Relaxed surfaces of ZrTi (Pmma)

Miller indices refer to the conventional cell with roughly a = 4.9 Å, b = 3.1 Å, c = 5.3 Å. A slab's termination, or an adsorbate's site, needn't be the most stable one. Unless it was free, the lattice is the bulk crystal's, which may come from another functional.

A (111) slab (16 Ti and 16 Zr atoms), relaxed in r2SCAN:
32
Lattice="7.2368 0 0 -0.5963 9.566 0 0 0 22.5121" pbc="T T F"
Zr 4.978 3.917 7.521
Zr 1.061 8.7 7.521
Ti 6.916 1.542 7.752
Ti 2.999 6.325 7.752
Zr 1.843 3.507 7.854
Zr 5.163 8.29 7.854
Ti 3.792 1.178 8.007
Ti -0.124 5.961 8.007
Ti 6.797 3.534 9.798
Ti 2.88 8.317 9.798
Zr 1.582 1.131 9.977
Zr 4.902 5.914 9.977
Ti 3.766 3.156 10.099
Ti -0.15 7.939 10.099
Zr 5.613 0.822 10.217
Zr 1.697 5.605 10.217
Zr 1.623 3.306 12.295
Zr 4.944 8.089 12.295
Ti 3.471 0.973 12.413
Ti 6.791 5.756 12.413
Zr 5.655 2.998 12.535
Zr 1.738 7.781 12.535
Ti 0.44 0.595 12.714
Ti 3.76 5.378 12.714
Ti 3.444 2.951 14.506
Ti -0.472 7.734 14.506
Zr 5.394 0.622 14.659
Zr 1.477 5.405 14.659
Ti 0.321 2.587 14.76
Ti 3.641 7.37 14.76
Zr 2.259 0.212 14.992
Zr 5.58 4.995 14.992

A (111) slab with F added as an adsorbate (1 F, 16 Ti and 16 Zr atoms, net moment 1.2 μB), relaxed in r2SCAN with the first 16 atoms held:
33
Lattice="7.2368 0 0 -0.5963 9.566 0 0 0 22.5121" pbc="T T F"
Zr 4.978 3.917 6.271
Zr 1.061 8.7 6.271
Ti 6.916 1.542 6.502
Ti 2.999 6.325 6.502
Zr 1.843 3.507 6.604
Zr 5.163 8.29 6.604
Ti 3.792 1.178 6.757
Ti -0.124 5.961 6.757
Ti 6.797 3.534 8.548
Ti 2.88 8.317 8.548
Zr 1.582 1.131 8.727
Zr 4.902 5.914 8.727
Ti 3.766 3.156 8.849
Ti -0.15 7.939 8.849
Zr 5.613 0.822 8.967
Zr 1.697 5.605 8.967
Zr 5.721 2.995 11.197
Zr 1.673 3.327 11.248
Zr 1.776 7.787 11.157
Zr 4.988 8.117 11.216
Ti 0.467 0.549 11.319
Ti 3.566 0.963 11.343
Ti 3.784 5.352 11.318
Ti 6.867 5.746 11.354
Ti 3.817 3.372 13.293
Ti -0.111 8.123 13.281
Zr 5.758 0.923 13.518
Zr 1.837 5.697 13.486
Ti 3.156 8.417 13.531
Ti -0.195 3.738 13.598
Zr 1.808 1.286 13.712
Zr 5.097 6.097 13.726
F 0.04 2.055 14.802

A (111) slab (16 Ti and 16 Zr atoms), relaxed in r2SCAN with the first 16 atoms held:
32
Lattice="7.2368 0 0 -0.5963 9.566 0 0 0 22.5121" pbc="T T F"
Zr 4.978 3.917 6.271
Zr 1.061 8.7 6.271
Ti 6.916 1.542 6.502
Ti 2.999 6.325 6.502
Zr 1.843 3.507 6.604
Zr 5.163 8.29 6.604
Ti 3.792 1.178 6.757
Ti -0.124 5.961 6.757
Ti 6.797 3.534 8.548
Ti 2.88 8.317 8.548
Zr 1.582 1.131 8.727
Zr 4.902 5.914 8.727
Ti 3.766 3.156 8.849
Ti -0.15 7.939 8.849
Zr 5.613 0.822 8.967
Zr 1.697 5.605 8.967
Zr 5.697 2.99 11.167
Zr 1.67 3.34 11.234
Zr 1.779 7.773 11.164
Zr 4.988 8.123 11.231
Ti 0.477 0.554 11.324
Ti 3.798 5.339 11.325
Ti 3.55 0.972 11.372
Ti 6.869 5.754 11.37
Ti 3.817 3.356 13.322
Ti -0.099 8.137 13.32
Zr 5.77 0.894 13.509
Ti -0.192 3.706 13.514
Zr 1.857 5.681 13.51
Ti 3.128 8.486 13.511
Zr 1.766 1.327 13.735
Zr 5.087 6.11 13.738
